Relaxed structures: Pm-3m CoAl(111) on I-42m Ag2BaGeS4(100)

4 cells of CoAl(111) on 1 of Ag2BaGeS4(100), with [1-21] along [010]; the film is strained by +0.4% and −1.2% in the plane and +0.4% along its normal. The learned potential PET-MAD placed the film on the substrate, for up to three pairs of terminations. DFT then relaxed up to 6 Å on each side of the interface, with the rest of the substrate held and the rest of the film rigid, and the same atoms of each slab alone.

The interface (14 Ag, 32 Al, 7 Ba, 32 Co, 7 Ge and 28 S atoms), relaxed in r2SCAN+rVV10:
120
Lattice="6.8125 0 0 0 8.0011 0 0 0 50.4" pbc="T T F"
S 1.235 2.613 7.033
S 5.571 5.387 7.034
Ge 6.81 4.001 8.224
Ag 3.254 2.575 8.432
Ag 3.553 5.416 8.432
Ba 0.004 7.997 8.466
S 5.453 2.768 9.56
S 1.356 5.232 9.56
S 2.095 1.252 10.535
S 4.718 6.751 10.534
Ge 3.406 0.001 11.806
Ag 6.772 1.869 11.76
Ba 3.408 4.003 11.85
Ag 0.035 6.132 11.762
S 4.7 1.251 13.104
S 2.113 6.75 13.104
S 1.293 2.75 13.924
S 5.519 5.252 13.924
Ba 0 0 15.217
Ag 3.406 2 15.217
Ge 0 4.001 15.217
Ag 3.406 6.001 15.217
S 5.519 2.75 16.511
S 1.293 5.252 16.511
S 2.113 1.251 17.33
S 4.7 6.75 17.33
Ge 3.406 0 18.624
Ag 0 2 18.624
Ba 3.406 4.001 18.624
Ag 0 6.001 18.624
S 4.7 1.251 19.917
S 2.113 6.75 19.917
S 1.293 2.75 20.736
S 5.519 5.252 20.736
Ba 0 0 22.03
Ag 3.406 2 22.03
Ge 0 4.001 22.03
Ag 3.406 6.001 22.03
S 5.519 2.75 23.323
S 1.293 5.252 23.323
S 2.113 1.251 24.143
S 4.7 6.75 24.143
Ag 6.749 1.508 25.317
Ag 0.033 6.272 25.376
Ge 3.413 8 25.448
Ba 3.418 3.998 25.534
S 4.69 1.326 26.685
S 2.151 6.704 26.695
S 5.847 4.983 27.557
S 1.715 2.708 28.151
Ba 6.672 7.914 28.527
Ge 0.36 4.143 29.301
Ag 4.304 5.431 29.438
S 5.644 2.501 30.042
Ag 2.824 1.621 30.082
S 2.274 6.704 30.058
Co 0.796 5.502 31.183
Co 3.874 7.381 31.32
Co 0.495 1.693 31.357
Co 4.17 3.496 31.354
Al 1.803 3.55 32.011
Al 5.254 5.532 31.955
Al 5.064 1.394 32.075
Al 1.627 7.62 32.092
Co 2.822 1.514 32.849
Co 6.294 3.543 32.869
Co 2.906 5.496 32.867
Co 6.239 7.509 32.862
Al 0.612 5.519 33.633
Al 0.561 1.532 33.692
Al 4.01 3.52 33.679
Al 3.973 7.499 33.68
Co 5.111 1.517 34.51
Co 1.722 3.519 34.5
Co 5.144 5.52 34.492
Co 1.709 7.521 34.511
Al 2.844 1.52 35.29
Al 6.261 3.526 35.289
Al 2.858 5.514 35.283
Al 6.252 7.515 35.289
Co 0.572 1.518 36.125
Co 3.985 3.518 36.122
Co 0.583 5.52 36.115
Co 3.98 7.517 36.123
Al 5.115 1.518 36.933
Al 1.709 3.518 36.933
Al 5.115 5.518 36.933
Al 1.709 7.519 36.933
Co 2.844 1.518 37.749
Co 6.251 3.518 37.749
Co 2.844 5.518 37.749
Co 6.251 7.519 37.749
Al 0.57 1.518 38.553
Al 3.977 3.518 38.553
Al 0.57 5.518 38.553
Al 3.977 7.518 38.553
Co 5.111 1.518 39.359
Co 1.705 3.519 39.359
Co 5.111 5.519 39.359
Co 1.705 7.519 39.359
Al 2.839 1.519 40.181
Al 6.245 3.519 40.181
Al 2.839 5.519 40.181
Al 6.245 7.519 40.181
Co 0.564 1.519 40.95
Co 3.97 3.519 40.95
Co 0.564 5.52 40.95
Co 3.97 7.52 40.95
Al 5.105 1.519 41.876
Al 1.698 3.519 41.876
Al 5.105 5.519 41.876
Al 1.698 7.52 41.876
Co 2.832 1.517 42.549
Co 6.239 3.518 42.549
Co 2.832 5.518 42.549
Co 6.239 7.518 42.549
Al 0.556 1.519 43.393
Al 3.962 3.519 43.393
Al 0.556 5.519 43.393
Al 3.962 7.519 43.393

The strained slab of Pm-3m CoAl(111) alone (32 Al and 32 Co atoms), relaxed in r2SCAN+rVV10:
64
Lattice="6.8125 0 0 0 8.0011 0 0 0 25.6" pbc="T T F"
Co 0.612 1.528 6.78
Co 4.018 3.528 6.78
Co 0.612 5.529 6.78
Co 4.019 7.528 6.78
Al 5.135 1.528 7.417
Al 1.729 3.528 7.417
Al 5.135 5.528 7.417
Al 1.729 7.529 7.417
Co 2.861 1.528 8.249
Co 6.267 3.528 8.249
Co 2.861 5.528 8.249
Co 6.267 7.529 8.249
Al 0.584 1.528 9.076
Al 3.99 3.528 9.076
Al 0.584 5.528 9.076
Al 3.99 7.529 9.076
Co 5.125 1.528 9.906
Co 1.719 3.528 9.906
Co 5.125 5.528 9.906
Co 1.719 7.529 9.906
Al 2.851 1.528 10.681
Al 6.257 3.528 10.681
Al 2.851 5.529 10.681
Al 6.257 7.529 10.681
Co 0.578 1.528 11.527
Co 3.984 3.528 11.527
Co 0.578 5.529 11.527
Co 3.984 7.529 11.527
Al 5.116 1.528 12.331
Al 1.71 3.528 12.331
Al 5.116 5.529 12.331
Al 1.71 7.529 12.331
Co 2.845 1.528 13.147
Co 6.251 3.528 13.147
Co 2.845 5.529 13.147
Co 6.251 7.529 13.147
Al 0.571 1.528 13.951
Al 3.977 3.528 13.951
Al 0.571 5.528 13.951
Al 3.977 7.529 13.951
Co 5.112 1.529 14.757
Co 1.705 3.529 14.757
Co 5.112 5.529 14.757
Co 1.705 7.53 14.757
Al 2.839 1.529 15.579
Al 6.245 3.529 15.579
Al 2.839 5.53 15.579
Al 6.245 7.53 15.579
Co 0.564 1.529 16.348
Co 3.97 3.53 16.348
Co 0.564 5.53 16.348
Co 3.97 7.53 16.348
Al 5.105 1.529 17.274
Al 1.699 3.53 17.274
Al 5.105 5.53 17.274
Al 1.699 7.53 17.274
Co 2.833 1.528 17.947
Co 6.239 3.528 17.947
Co 2.833 5.528 17.947
Co 6.239 7.528 17.947
Al 0.556 1.529 18.791
Al 3.962 3.529 18.791
Al 0.556 5.53 18.791
Al 3.962 7.53 18.791

The interface (14 Ag, 32 Al, 7 Ba, 32 Co, 7 Ge and 28 S atoms), relaxed in r2SCAN+rVV10:
120
Lattice="6.8125 0 0 0 8.0011 0 0 0 50.4" pbc="T T F"
S 1.235 2.613 6.961
S 5.571 5.387 6.962
Ge 6.81 4.001 8.152
Ag 3.254 2.575 8.359
Ag 3.553 5.416 8.36
Ba 0.004 7.997 8.393
S 5.453 2.768 9.488
S 1.356 5.232 9.487
S 2.095 1.252 10.463
S 4.718 6.751 10.462
Ge 3.406 0.001 11.734
Ag 6.772 1.869 11.687
Ag 0.035 6.132 11.689
Ba 3.408 4.003 11.777
S 4.7 1.251 13.032
S 2.113 6.75 13.032
S 1.293 2.75 13.852
S 5.519 5.252 13.852
Ba 0 0 15.145
Ag 3.406 2 15.145
Ge 0 4.001 15.145
Ag 3.406 6.001 15.145
S 5.519 2.75 16.439
S 1.293 5.252 16.439
S 2.113 1.251 17.258
S 4.7 6.75 17.258
Ge 3.406 0 18.551
Ag 0 2 18.551
Ba 3.406 4.001 18.551
Ag 0 6.001 18.551
S 4.7 1.251 19.845
S 2.113 6.75 19.845
S 1.293 2.75 20.664
S 5.519 5.252 20.664
Ba 0 0 21.958
Ag 3.406 2 21.958
Ge 0 4.001 21.958
Ag 3.406 6.001 21.958
S 5.519 2.75 23.251
S 1.293 5.252 23.251
S 2.113 1.251 24.071
S 4.7 6.75 24.071
Ag 6.797 2.035 25.364
Ba 3.421 4.003 25.386
Ag 6.791 5.974 25.386
Ge 3.393 7.995 25.368
S 4.608 1.342 26.622
S 2.174 6.643 26.629
S 1.329 2.788 27.509
S 5.465 5.192 27.699
Ba 6.782 7.991 28.18
Ge 0.011 3.876 28.995
Ag 4.429 6.371 29.72
Ag 1.902 1.746 29.832
S 1.488 5.451 30.072
S 4.3 2.582 30.165
Al 3.537 0.589 31.41
Al 0.02 2.674 31.375
Al 3.513 4.604 31.415
Al 0.068 6.739 31.452
Co 1.218 0.697 32.254
Co 4.663 2.664 32.35
Co 1.24 4.667 32.255
Co 4.629 6.656 32.279
Al 5.773 0.676 33.016
Al 2.348 2.676 33.006
Al 5.779 4.686 32.998
Al 2.354 6.69 33.016
Co 3.496 0.684 33.868
Co 0.089 2.701 33.874
Co 3.499 4.688 33.867
Co 0.088 6.693 33.875
Al 1.22 0.692 34.66
Al 4.626 2.689 34.701
Al 1.223 4.693 34.666
Al 4.625 6.687 34.673
Co 5.763 0.689 35.508
Co 2.352 2.69 35.503
Co 5.764 4.695 35.505
Co 2.352 6.691 35.504
Al 3.486 0.688 36.3
Al 0.082 2.692 36.301
Al 3.487 4.692 36.3
Al 0.081 6.692 36.303
Co 1.214 0.691 37.127
Co 4.62 2.691 37.127
Co 1.214 4.692 37.127
Co 4.62 6.692 37.127
Al 5.756 0.691 37.943
Al 2.35 2.691 37.943
Al 5.756 4.692 37.943
Al 2.35 6.692 37.943
Co 3.483 0.692 38.74
Co 0.077 2.692 38.74
Co 3.483 4.692 38.74
Co 0.077 6.692 38.74
Al 1.21 0.692 39.576
Al 4.616 2.692 39.576
Al 1.21 4.692 39.576
Al 4.616 6.692 39.576
Co 5.75 0.692 40.345
Co 2.344 2.692 40.345
Co 5.75 4.693 40.345
Co 2.344 6.693 40.345
Al 3.477 0.692 41.176
Al 0.071 2.692 41.176
Al 3.477 4.692 41.176
Al 0.071 6.692 41.176
Co 1.203 0.692 42
Co 4.609 2.692 42
Co 1.203 4.693 42
Co 4.609 6.693 42
Al 5.741 0.692 42.846
Al 2.335 2.692 42.846
Al 5.741 4.693 42.846
Al 2.335 6.693 42.846
Co 3.457 0.691 43.461
Co 0.051 2.692 43.461
Co 3.457 4.692 43.461
Co 0.051 6.692 43.461

The strained slab of Pm-3m CoAl(111) alone (32 Al and 32 Co atoms), relaxed in r2SCAN+rVV10:
64
Lattice="6.8125 0 0 0 8.0011 0 0 0 25.6" pbc="T T F"
Al 3.508 0.677 6.741
Al 0.101 2.677 6.741
Al 3.508 4.677 6.741
Al 0.101 6.678 6.741
Co 1.233 0.677 7.638
Co 4.639 2.677 7.638
Co 1.233 4.677 7.638
Co 4.639 6.678 7.638
Al 5.767 0.677 8.286
Al 2.361 2.677 8.285
Al 5.767 4.677 8.285
Al 2.361 6.678 8.285
Co 3.5 0.677 9.232
Co 0.094 2.677 9.232
Co 3.5 4.677 9.232
Co 0.094 6.678 9.232
Al 1.221 0.677 10
Al 4.627 2.677 10
Al 1.221 4.677 10
Al 4.627 6.678 10
Co 5.761 0.677 10.838
Co 2.355 2.677 10.838
Co 5.761 4.677 10.838
Co 2.355 6.678 10.838
Al 3.486 0.677 11.633
Al 0.08 2.677 11.633
Al 3.486 4.677 11.633
Al 0.08 6.678 11.633
Co 1.212 0.677 12.459
Co 4.618 2.677 12.459
Co 1.212 4.677 12.459
Co 4.618 6.678 12.459
Al 5.754 0.677 13.275
Al 2.348 2.677 13.275
Al 5.754 4.677 13.275
Al 2.348 6.678 13.275
Co 3.481 0.677 14.072
Co 0.075 2.678 14.072
Co 3.481 4.678 14.072
Co 0.075 6.678 14.072
Al 1.208 0.677 14.908
Al 4.614 2.678 14.908
Al 1.208 4.678 14.908
Al 4.614 6.678 14.908
Co 5.748 0.678 15.676
Co 2.342 2.678 15.676
Co 5.748 4.678 15.676
Co 2.342 6.678 15.676
Al 3.475 0.677 16.507
Al 0.069 2.678 16.507
Al 3.475 4.678 16.507
Al 0.069 6.678 16.507
Co 1.201 0.678 17.332
Co 4.607 2.678 17.332
Co 1.201 4.678 17.332
Co 4.607 6.679 17.332
Al 5.739 0.678 18.177
Al 2.333 2.678 18.177
Al 5.739 4.678 18.177
Al 2.333 6.679 18.177
Co 3.455 0.677 18.792
Co 0.049 2.677 18.792
Co 3.455 4.677 18.792
Co 0.049 6.678 18.792
